Relaxed structures: I-42d CuBS2(101) on P4/ncc Sr3SiO5(110)

4 cells of CuBS2(101) on 1 of Sr3SiO5(110), with [010] along [1-10]; the film is strained by +4.8% and −1.9% in the plane and −0.4% along its normal. The learned potential PET-MAD placed the film on the substrate, for up to three pairs of terminations. DFT then relaxed up to 6 Å on each side of the interface, with the rest of the substrate held and the rest of the film rigid, and the same atoms of each slab alone.

The interface (40 B, 40 Cu, 80 O, 80 S, 16 Si and 48 Sr atoms), relaxed in r2SCAN+rVV10:
304
Lattice="9.7616 0 0 0 10.7872 0 0 0 56" pbc="T T F"
Sr 5.077 8.151 6.764
O 7.12 8.698 7.155
O 7.098 2.834 7.296
Sr 7.771 0.193 7.446
Sr 7.636 5.139 7.602
Sr 4.956 2.614 7.935
O 5.276 6.203 8.17
O 4.321 9.67 8.365
O 0.051 0.911 8.471
O 0.006 4.439 8.504
O 6.069 0.807 9.145
O 3.73 4.256 9.34
Si 4.945 5.325 9.534
Si 4.733 10.724 9.553
Sr 8.052 2.581 9.741
Sr 1.747 2.79 9.693
O 8.455 6.396 9.741
Sr 6.831 8.172 9.681
Si 0.106 0.001 9.817
O 3.62 1.11 9.832
O 6.244 4.34 9.818
Si 9.751 5.402 9.811
Sr 2.94 8.051 9.835
O 1.29 9.719 10
O 8.436 10.006 10.007
O 1.313 6.277 10.125
O 4.702 6.388 10.75
O 5.005 9.794 10.875
O 0.271 1.13 11.003
O 9.517 4.33 11.04
Sr 4.853 2.706 11.492
Sr 9.745 8.091 11.471
Sr 2.423 0.048 12.092
O 7.274 2.366 12.095
O 2.456 3 12.114
Sr 7.34 5.355 12.068
O 7.282 7.873 12.147
Sr 2.447 5.46 12.2
O 2.506 8.277 12.201
Sr 7.285 10.704 12.182
Sr 0 2.697 12.765
Sr 4.881 8.09 12.765
O 4.632 0.995 13.301
O 5.129 4.399 13.301
O 0.248 6.388 13.301
O 9.513 9.792 13.301
O 1.274 0.995 14.326
O 8.488 4.399 14.326
O 3.607 6.388 14.326
O 6.154 9.792 14.326
Si 0 0 14.575
Si 4.881 0 14.575
Sr 3.071 2.697 14.575
Sr 6.69 2.697 14.575
Si 0 5.394 14.575
Si 4.881 5.394 14.575
Sr 1.81 8.09 14.575
Sr 7.952 8.09 14.575
O 8.488 0.995 14.823
O 1.274 4.399 14.823
O 6.154 6.388 14.823
O 3.607 9.792 14.823
O 5.129 0.995 15.848
O 4.632 4.399 15.848
O 9.513 6.388 15.848
O 0.248 9.792 15.848
Sr 0 2.697 16.384
Sr 4.881 8.09 16.384
Sr 7.321 0.075 17.015
O 2.44 2.415 17.015
O 7.321 2.979 17.015
Sr 2.44 5.318 17.015
Sr 7.321 5.469 17.015
O 2.44 7.809 17.015
O 7.321 8.372 17.015
Sr 2.44 10.712 17.015
Sr 4.881 2.697 17.646
Sr 0 8.09 17.646
O 9.513 0.995 18.182
O 0.248 4.399 18.182
O 5.129 6.388 18.182
O 4.632 9.792 18.182
O 6.154 0.995 19.207
O 3.607 4.399 19.207
O 8.488 6.388 19.207
O 1.274 9.792 19.207
Si 0 0 19.455
Si 4.881 0 19.455
Sr 1.81 2.697 19.455
Sr 7.952 2.697 19.455
Si 0 5.394 19.455
Si 4.881 5.394 19.455
Sr 3.071 8.09 19.455
Sr 6.69 8.09 19.455
O 3.607 0.995 19.704
O 6.154 4.399 19.704
O 1.274 6.388 19.704
O 8.488 9.792 19.704
O 0.248 0.995 20.729
O 9.513 4.399 20.729
O 4.632 6.388 20.729
O 5.129 9.792 20.729
Sr 4.896 2.698 21.198
Sr 0.013 8.1 21.261
O 7.399 7.898 21.829
Sr 7.317 10.733 21.82
Sr 2.475 0.054 21.931
O 7.34 2.434 21.936
O 2.401 3.002 21.892
Sr 7.307 5.336 21.929
Sr 2.439 5.475 21.853
O 2.4 8.305 21.907
Sr 9.748 2.695 22.539
Sr 4.877 8.09 22.571
O 4.657 1.025 22.923
O 5.076 4.302 22.98
O 0.171 6.345 23.091
O 9.594 9.804 23.248
O 6.222 9.891 23.895
O 6.202 6.431 24.033
O 3.575 6.251 24.085
O 1.377 1.049 24.195
Sr 3.212 2.8 24.189
Si 4.978 5.402 24.207
Sr 7.847 8.114 24.158
Si 4.901 10.781 24.188
O 8.554 4.306 24.272
Sr 1.893 8.047 24.273
O 3.607 9.777 24.299
Sr 6.645 2.627 24.353
Si 0.087 0.055 24.489
Si 9.71 5.455 24.451
O 8.644 1.126 24.732
O 1.278 4.564 24.82
O 4.932 1.01 25.453
O 4.942 4.434 25.514
O 9.432 6.598 25.604
O 0.47 9.896 25.8
Sr 0.136 2.787 26.102
Sr 2.789 0.359 26.362
O 2.357 2.633 26.64
Sr 2.956 4.934 26.659
O 2.209 7.452 27.281
Sr 9.657 8.128 27.324
B 2.72 7.693 28.453
S 3.329 9.468 28.713
S 5.52 4.087 28.82
S 0.486 4.314 28.922
S 7.647 9.685 28.9
S 5.191 1.037 29.491
S 0.196 1.123 29.47
S 7.56 6.516 29.498
S 3.052 6.249 29.634
B 4.515 2.777 29.672
B 9.354 2.878 29.724
B 6.849 8.237 29.714
B 1.859 4.839 30.157
B 6.619 4.907 30.17
B 4.272 10.199 30.194
B 9.005 10.247 30.227
S 0.481 8.852 30.367
S 2.947 3.202 30.539
S 7.815 3.309 30.589
S 5.393 8.642 30.704
Cu 9.146 7.047 31.133
Cu 1.712 1.449 31.155
Cu 6.585 1.558 31.201
Cu 4.235 6.886 31.371
S 0.819 5.331 31.77
S 5.676 5.257 31.824
S 3.203 10.631 31.772
S 8.046 10.735 31.833
Cu 4.228 3.583 32.34
Cu 9.159 3.631 32.343
Cu 1.713 8.971 32.254
Cu 6.74 9.002 32.437
S 0.548 1.812 33.085
S 5.404 1.812 33.106
S 2.945 7.247 33.12
S 7.901 7.19 33.076
B 4.176 0.298 33.402
B 9.068 0.312 33.425
B 1.758 5.716 33.421
B 6.657 5.707 33.429
S 2.718 4.054 33.963
S 7.599 4.054 33.963
S 0.278 9.447 33.963
S 5.159 9.447 33.963
B 1.768 2.393 34.506
B 6.649 2.393 34.506
B 4.209 7.787 34.506
B 9.09 7.787 34.506
S 2.984 0.874 34.828
S 7.865 0.874 34.828
S 0.544 6.267 34.828
S 5.425 6.267 34.828
Cu 4.24 4.478 35.576
Cu 9.121 4.478 35.576
Cu 1.8 9.871 35.576
Cu 6.681 9.871 35.576
S 0.787 2.798 36.134
S 5.668 2.798 36.134
S 3.228 8.191 36.134
S 8.108 8.191 36.134
Cu 4.248 1.112 36.688
Cu 9.129 1.112 36.688
Cu 1.808 6.506 36.688
Cu 6.689 6.506 36.688
S 2.984 4.716 37.438
S 7.864 4.716 37.438
S 0.543 10.11 37.438
S 5.424 10.11 37.438
B 1.77 3.196 37.761
B 6.651 3.196 37.761
B 4.21 8.589 37.761
B 9.091 8.589 37.761
S 2.718 1.535 38.298
S 7.599 1.535 38.298
S 0.278 6.928 38.298
S 5.159 6.928 38.298
B 4.209 5.268 38.841
B 9.09 5.268 38.841
B 1.768 10.661 38.841
B 6.649 10.661 38.841
S 0.544 3.748 39.164
S 5.425 3.748 39.164
S 2.984 9.142 39.164
S 7.865 9.142 39.164
Cu 4.24 1.959 39.911
Cu 9.121 1.959 39.911
Cu 1.8 7.352 39.911
Cu 6.681 7.352 39.911
S 0.787 0.279 40.469
S 5.668 0.279 40.469
S 3.228 5.672 40.469
S 8.108 5.672 40.469
Cu 1.808 3.987 41.023
Cu 6.689 3.987 41.023
Cu 4.248 9.38 41.023
Cu 9.129 9.38 41.023
S 2.984 2.197 41.773
S 7.864 2.197 41.773
S 0.543 7.591 41.773
S 5.424 7.591 41.773
B 1.77 0.677 42.096
B 6.651 0.677 42.096
B 4.21 6.071 42.096
B 9.091 6.071 42.096
S 0.278 4.409 42.633
S 5.159 4.409 42.633
S 2.718 9.803 42.633
S 7.599 9.803 42.633
B 4.209 2.749 43.176
B 9.09 2.749 43.176
B 1.768 8.143 43.176
B 6.649 8.143 43.176
S 0.544 1.229 43.499
S 5.425 1.229 43.499
S 2.984 6.623 43.499
S 7.865 6.623 43.499
Cu 1.8 4.833 44.246
Cu 6.681 4.833 44.246
Cu 4.24 10.227 44.246
Cu 9.121 10.227 44.246
S 3.228 3.172 44.803
S 8.109 3.172 44.803
S 0.788 8.566 44.803
S 5.668 8.566 44.803
Cu 1.801 1.507 45.347
Cu 6.681 1.507 45.347
Cu 4.241 6.9 45.347
Cu 9.122 6.9 45.347
S 0.535 5.122 46.098
S 5.415 5.122 46.098
S 2.975 10.516 46.098
S 7.856 10.516 46.098
B 4.221 3.598 46.421
B 9.102 3.598 46.421
B 1.781 8.991 46.421
B 6.662 8.991 46.421
S 0.296 1.951 46.959
S 5.177 1.951 46.959
S 2.736 7.345 46.959
S 7.617 7.345 46.959
B 4.166 0.316 47.538
B 9.047 0.316 47.538
B 1.726 5.709 47.538
B 6.606 5.709 47.538
S 2.933 4.131 47.812
S 7.814 4.131 47.812
S 0.493 9.525 47.812
S 5.374 9.525 47.812
Cu 2.036 2.13 48.319
Cu 6.917 2.13 48.319
Cu 4.476 7.524 48.319
Cu 9.357 7.524 48.319
Cu 4.287 5.03 49.153
Cu 9.168 5.03 49.153
Cu 1.847 10.424 49.153
Cu 6.728 10.424 49.153
S 3.574 0.806 49.29
S 8.455 0.806 49.29
S 1.134 6.199 49.29
S 6.015 6.199 49.29

The strained slab of I-42d CuBS2(101) alone (40 B, 40 Cu and 80 S atoms), relaxed in r2SCAN+rVV10:
160
Lattice="9.7616 0 0 0 10.7872 0 0 0 33.6" pbc="T T F"
S 0.569 4.199 6.59
S 5.449 4.199 6.59
S 3.008 9.593 6.59
S 7.889 9.593 6.59
S 0.286 1.087 7.208
S 5.167 1.086 7.207
S 2.726 6.48 7.208
S 7.607 6.48 7.208
B 4.512 2.846 7.438
B 9.393 2.846 7.438
B 2.071 8.24 7.438
B 6.952 8.24 7.438
B 1.753 4.926 7.886
B 6.633 4.926 7.886
B 4.193 10.319 7.886
B 9.074 10.319 7.886
S 2.95 3.28 8.277
S 7.831 3.28 8.277
S 0.509 8.674 8.277
S 5.39 8.674 8.277
Cu 1.742 1.51 8.906
Cu 6.623 1.51 8.906
Cu 4.183 6.904 8.906
Cu 9.063 6.904 8.906
S 0.789 5.286 9.529
S 5.67 5.286 9.529
S 3.23 10.68 9.529
S 8.11 10.679 9.529
Cu 4.264 3.576 10.058
Cu 9.145 3.576 10.057
Cu 1.824 8.969 10.058
Cu 6.705 8.969 10.058
S 0.565 1.798 10.82
S 5.446 1.798 10.82
S 3.005 7.192 10.82
S 7.886 7.192 10.82
B 4.214 0.301 11.145
B 9.095 0.301 11.145
B 1.774 5.695 11.145
B 6.655 5.695 11.145
S 2.741 4.037 11.685
S 7.621 4.037 11.685
S 0.3 9.431 11.685
S 5.181 9.431 11.685
B 1.791 2.377 12.228
B 6.672 2.377 12.228
B 4.231 7.771 12.228
B 9.112 7.771 12.228
S 3.007 0.858 12.551
S 7.887 0.858 12.551
S 0.566 6.251 12.551
S 5.447 6.251 12.551
Cu 4.263 4.461 13.298
Cu 9.144 4.461 13.298
Cu 1.823 9.855 13.298
Cu 6.703 9.855 13.298
S 0.81 2.781 13.856
S 5.69 2.781 13.856
S 3.25 8.175 13.856
S 8.131 8.175 13.856
Cu 4.271 1.096 14.411
Cu 9.152 1.096 14.411
Cu 1.831 6.489 14.411
Cu 6.711 6.489 14.411
S 3.006 4.7 15.161
S 7.887 4.7 15.161
S 0.566 10.094 15.161
S 5.447 10.094 15.161
B 1.792 3.18 15.484
B 6.673 3.18 15.484
B 4.233 8.573 15.484
B 9.113 8.573 15.484
S 2.741 1.518 16.02
S 7.621 1.518 16.02
S 0.3 6.912 16.02
S 5.181 6.912 16.02
B 4.231 5.252 16.563
B 9.112 5.252 16.563
B 1.791 10.645 16.563
B 6.672 10.645 16.563
S 0.566 3.732 16.886
S 5.447 3.732 16.886
S 3.007 9.126 16.886
S 7.887 9.126 16.886
Cu 4.263 1.942 17.634
Cu 9.144 1.942 17.634
Cu 1.823 7.336 17.634
Cu 6.703 7.336 17.634
S 0.81 0.263 18.192
S 5.69 0.263 18.192
S 3.25 5.656 18.192
S 8.131 5.656 18.192
Cu 1.831 3.97 18.746
Cu 6.711 3.97 18.746
Cu 4.271 9.364 18.746
Cu 9.152 9.364 18.746
S 3.006 2.181 19.496
S 7.887 2.181 19.496
S 0.566 7.575 19.496
S 5.447 7.575 19.496
B 1.792 0.661 19.819
B 6.673 0.661 19.819
B 4.233 6.054 19.819
B 9.113 6.054 19.819
S 0.3 4.393 20.356
S 5.181 4.393 20.356
S 2.741 9.787 20.356
S 7.621 9.787 20.356
B 4.231 2.733 20.899
B 9.112 2.733 20.899
B 1.791 8.126 20.899
B 6.672 8.126 20.899
S 0.566 1.213 21.221
S 5.447 1.213 21.221
S 3.007 6.607 21.221
S 7.887 6.607 21.221
Cu 1.823 4.817 21.969
Cu 6.703 4.817 21.969
Cu 4.263 10.211 21.969
Cu 9.144 10.211 21.969
S 3.251 3.156 22.525
S 8.131 3.156 22.525
S 0.81 8.55 22.525
S 5.691 8.55 22.525
Cu 1.823 1.49 23.07
Cu 6.704 1.49 23.07
Cu 4.263 6.884 23.07
Cu 9.144 6.884 23.07
S 0.557 5.106 23.821
S 5.438 5.106 23.821
S 2.998 10.5 23.821
S 7.878 10.5 23.821
B 4.244 3.582 24.143
B 9.124 3.582 24.143
B 1.803 8.975 24.143
B 6.684 8.975 24.143
S 0.319 1.935 24.682
S 5.199 1.935 24.682
S 2.759 7.329 24.682
S 7.64 7.329 24.682
B 4.188 0.299 25.26
B 9.069 0.299 25.26
B 1.748 5.693 25.26
B 6.629 5.693 25.26
S 2.956 4.115 25.535
S 7.837 4.115 25.535
S 0.515 9.509 25.535
S 5.396 9.509 25.535
Cu 2.059 2.114 26.042
Cu 6.939 2.114 26.042
Cu 4.499 7.508 26.042
Cu 9.38 7.508 26.042
Cu 4.31 5.014 26.876
Cu 9.191 5.014 26.876
Cu 1.869 10.408 26.876
Cu 6.75 10.408 26.876
S 3.597 0.79 27.012
S 8.478 0.79 27.012
S 1.157 6.183 27.012
S 6.037 6.183 27.012

The interface (40 B, 40 Cu, 80 O, 80 S, 16 Si and 48 Sr atoms), relaxed in r2SCAN+rVV10:
304
Lattice="9.7616 0 0 0 10.7872 0 0 0 56" pbc="T T F"
O 7.824 8.396 7.14
O 6.823 2.917 7.15
Sr 7.28 5.255 7.326
Sr 7.367 10.729 7.319
Sr 0.114 7.836 7.649
Sr 4.749 2.405 7.65
O 9.662 4.803 7.972
O 4.971 10.264 7.952
O 9.488 0.909 8.168
O 5.175 6.287 8.153
O 3.806 4.108 9.182
O 1.08 9.508 9.195
Si 4.853 0.073 9.449
Sr 7.974 2.668 9.39
Si 4.896 5.316 9.419
Si 0.02 5.46 9.442
Sr 6.672 8.075 9.354
Si 9.753 10.717 9.431
Sr 1.767 2.731 9.528
O 8.55 6.54 9.536
Sr 3.108 8.113 9.529
O 6.092 1.139 9.584
O 3.524 0.998 9.688
O 1.353 6.383 9.669
O 6.298 4.517 9.77
O 8.35 9.922 9.779
O 9.683 4.288 10.575
O 4.945 9.66 10.552
O 0.391 0.925 10.679
O 4.489 6.309 10.666
Sr 4.915 2.737 11.242
Sr 9.722 8.127 11.241
Sr 2.449 0.073 11.895
O 7.398 2.451 11.914
O 2.43 2.983 11.868
Sr 7.368 5.364 11.87
Sr 2.429 5.469 11.893
O 7.244 7.842 11.905
O 2.448 8.368 11.867
Sr 7.269 10.756 11.87
Sr 0 2.697 12.505
Sr 4.881 8.09 12.505
O 4.632 0.995 13.041
O 5.129 4.399 13.041
O 0.248 6.388 13.041
O 9.513 9.792 13.041
O 1.274 0.995 14.066
O 8.488 4.399 14.066
O 3.607 6.388 14.066
O 6.154 9.792 14.066
Si 0 0 14.315
Si 4.881 0 14.315
Sr 3.071 2.697 14.315
Sr 6.69 2.697 14.315
Si 0 5.394 14.315
Si 4.881 5.394 14.315
Sr 1.81 8.09 14.315
Sr 7.952 8.09 14.315
O 8.488 0.995 14.563
O 1.274 4.399 14.563
O 6.154 6.388 14.563
O 3.607 9.792 14.563
O 5.129 0.995 15.588
O 4.632 4.399 15.588
O 9.513 6.388 15.588
O 0.248 9.792 15.588
Sr 0 2.697 16.124
Sr 4.881 8.09 16.124
Sr 7.321 0.075 16.755
O 2.44 2.415 16.755
O 7.321 2.979 16.755
Sr 2.44 5.318 16.755
Sr 7.321 5.469 16.755
O 2.44 7.809 16.755
O 7.321 8.372 16.755
Sr 2.44 10.712 16.755
Sr 4.881 2.697 17.386
Sr 0 8.09 17.386
O 9.513 0.995 17.922
O 0.248 4.399 17.922
O 5.129 6.388 17.922
O 4.632 9.792 17.922
O 6.154 0.995 18.947
O 3.607 4.399 18.947
O 8.488 6.388 18.947
O 1.274 9.792 18.947
Si 0 0 19.195
Si 4.881 0 19.195
Sr 1.81 2.697 19.195
Sr 7.952 2.697 19.195
Si 0 5.394 19.195
Si 4.881 5.394 19.195
Sr 3.071 8.09 19.195
Sr 6.69 8.09 19.195
O 3.607 0.995 19.444
O 6.154 4.399 19.444
O 1.274 6.388 19.444
O 8.488 9.792 19.444
O 0.248 0.995 20.469
O 9.513 4.399 20.469
O 4.632 6.388 20.469
O 5.129 9.792 20.469
Sr 4.903 2.697 20.976
Sr 0.002 8.159 21.007
O 2.548 2.892 21.542
Sr 2.473 0.091 21.559
Sr 7.344 5.348 21.649
Sr 2.434 5.408 21.634
Sr 7.245 10.708 21.636
O 7.275 2.409 21.689
O 7.306 7.883 21.66
O 2.395 8.367 21.713
Sr 0.007 2.645 22.293
Sr 4.854 8.083 22.311
O 4.683 0.81 22.758
O 5.201 4.513 22.791
O 9.318 9.929 22.839
O 0.016 6.575 22.878
O 1.303 4.351 23.64
O 1.441 0.851 23.694
O 8.47 4.41 23.866
Sr 6.588 2.637 24.045
Sr 3.088 2.702 23.962
Si 0.061 5.348 23.965
O 3.542 6.334 23.958
Sr 8.051 8.103 23.983
Si 0.029 0.098 24.102
Si 4.939 5.461 24.117
Sr 1.787 8.099 24.131
O 6.212 9.816 24.054
Si 4.851 10.743 24.155
O 6.073 6.642 24.293
O 8.734 1.328 24.397
O 3.703 9.589 24.476
O 4.753 1.076 25.311
O 4.782 4.396 25.323
O 0.35 9.853 25.316
O 0.307 5.968 25.433
Sr 9.369 3.182 25.995
Sr 5.243 8.259 25.952
Sr 2.315 0.43 26.218
O 1.796 2.772 26.175
Sr 2.582 5.044 26.21
O 3.387 7.565 27.21
S 1.212 6.614 28.341
B 2.876 7.419 28.401
S 4.006 1.391 28.526
S 8.819 1.399 28.505
S 6.509 6.75 28.475
S 1.781 10.109 29.037
S 4.279 4.507 29.086
S 6.64 9.863 29.082
S 9.007 4.471 29.171
B 4.928 2.756 29.288
B 7.381 8.142 29.332
B 9.745 2.75 29.396
B 2.664 0.744 29.759
B 7.579 0.668 29.781
B 0.241 6.044 29.825
B 5.204 6.102 29.781
S 3.908 7.521 30.03
S 6.428 2.292 30.199
S 1.584 2.414 30.163
S 8.921 7.752 30.196
Cu 5.051 9.393 30.698
Cu 0.415 9.546 30.71
Cu 2.784 4.163 30.782
Cu 7.583 4.058 30.866
S 3.686 0.307 31.399
S 8.582 0.288 31.389
S 1.254 5.716 31.41
S 6.168 5.711 31.413
Cu 0.236 2.005 31.893
Cu 2.683 7.412 31.917
Cu 7.555 7.439 31.928
Cu 5.086 1.989 31.968
S 3.936 3.8 32.687
S 8.823 3.778 32.71
S 1.491 9.182 32.673
S 6.332 9.192 32.656
B 0.276 5.291 33.019
B 5.161 5.303 33.021
B 2.722 10.677 33.005
B 7.588 10.676 33.001
S 1.751 1.553 33.552
S 6.632 1.553 33.552
S 4.191 6.946 33.552
S 9.072 6.946 33.552
B 2.701 3.213 34.095
B 7.581 3.213 34.095
B 0.26 8.607 34.095
B 5.141 8.607 34.095
S 1.485 4.733 34.417
S 6.366 4.733 34.417
S 3.925 10.126 34.417
S 8.806 10.126 34.417
Cu 0.229 1.129 35.165
Cu 5.109 1.129 35.165
Cu 2.669 6.522 35.165
Cu 7.55 6.522 35.165
S 3.682 2.809 35.723
S 8.563 2.809 35.723
S 1.241 8.202 35.723
S 6.122 8.202 35.723
Cu 0.221 4.494 36.277
Cu 5.101 4.494 36.277
Cu 2.661 9.888 36.277
Cu 7.542 9.888 36.277
S 1.485 0.89 37.027
S 6.366 0.89 37.027
S 3.926 6.284 37.027
S 8.806 6.284 37.027
B 2.699 2.41 37.35
B 7.58 2.41 37.35
B 0.259 7.804 37.35
B 5.14 7.804 37.35
S 1.751 4.072 37.887
S 6.632 4.072 37.887
S 4.191 9.465 37.887
S 9.072 9.465 37.887
B 0.26 0.339 38.43
B 5.141 0.339 38.43
B 2.701 5.732 38.43
B 7.581 5.732 38.43
S 3.925 1.858 38.753
S 8.806 1.858 38.753
S 1.485 7.252 38.753
S 6.366 7.252 38.753
Cu 0.229 3.648 39.5
Cu 5.109 3.648 39.5
Cu 2.669 9.041 39.5
Cu 7.55 9.041 39.5
S 3.682 5.328 40.058
S 8.563 5.328 40.058
S 1.241 10.721 40.058
S 6.122 10.721 40.058
Cu 2.661 1.62 40.612
Cu 7.542 1.62 40.612
Cu 0.221 7.013 40.612
Cu 5.101 7.013 40.612
S 1.485 3.409 41.362
S 6.366 3.409 41.362
S 3.926 8.802 41.362
S 8.806 8.802 41.362
B 2.699 4.929 41.685
B 7.58 4.929 41.685
B 0.259 10.323 41.685
B 5.14 10.323 41.685
S 4.191 1.197 42.222
S 9.072 1.197 42.222
S 1.751 6.591 42.222
S 6.632 6.591 42.222
B 0.26 2.857 42.765
B 5.141 2.857 42.765
B 2.701 8.251 42.765
B 7.581 8.251 42.765
S 3.925 4.377 43.088
S 8.806 4.377 43.088
S 1.485 9.771 43.088
S 6.366 9.771 43.088
Cu 2.669 0.773 43.835
Cu 7.55 0.773 43.835
Cu 0.229 6.167 43.835
Cu 5.109 6.167 43.835
S 1.241 2.434 44.392
S 6.122 2.434 44.392
S 3.681 7.827 44.392
S 8.562 7.827 44.392
Cu 2.668 4.1 44.936
Cu 7.549 4.1 44.936
Cu 0.228 9.493 44.936
Cu 5.109 9.493 44.936
S 3.934 0.484 45.687
S 8.815 0.484 45.687
S 1.494 5.878 45.687
S 6.375 5.878 45.687
B 0.248 2.009 46.01
B 5.128 2.009 46.01
B 2.688 7.402 46.01
B 7.569 7.402 46.01
S 4.173 3.655 46.548
S 9.054 3.655 46.548
S 1.733 9.049 46.548
S 6.613 9.049 46.548
B 0.303 5.291 47.127
B 5.184 5.291 47.127
B 2.743 10.684 47.127
B 7.624 10.684 47.127
S 1.536 1.475 47.401
S 6.416 1.475 47.401
S 3.976 6.869 47.401
S 8.857 6.869 47.401
Cu 2.433 3.476 47.908
Cu 7.314 3.476 47.908
Cu 4.873 8.87 47.908
Cu 9.754 8.87 47.908
Cu 0.182 0.576 48.742
Cu 5.062 0.576 48.742
Cu 2.622 5.97 48.742
Cu 7.503 5.97 48.742
S 0.895 4.801 48.879
S 5.775 4.801 48.879
S 3.335 10.194 48.879
S 8.216 10.194 48.879
